Relaxed surfaces of YOSi3 (P-3m1)

Miller indices refer to the conventional cell with roughly a = 3.8 Å, c = 14.3 Å. A slab's termination, or an adsorbate's site, needn't be the most stable one. Unless it was free, the lattice is the bulk crystal's, which may come from another functional.

A (0001) slab (2 O, 6 Si and 2 Y atoms), relaxed in r2SCAN:
10
Lattice="3.7975 0 0 -1.8988 3.2887 0 0 0 28.2814" pbc="T T F"
O 0 2.192 7.687
Y 1.899 1.096 8.231
Si 0 0 10.497
Si 1.899 1.096 11.396
Si 1.899 1.096 13.745
Si 0 2.192 14.537
Si 0 2.192 16.886
Si 0 0 17.785
Y 0 2.192 20.051
O 1.899 1.096 20.595
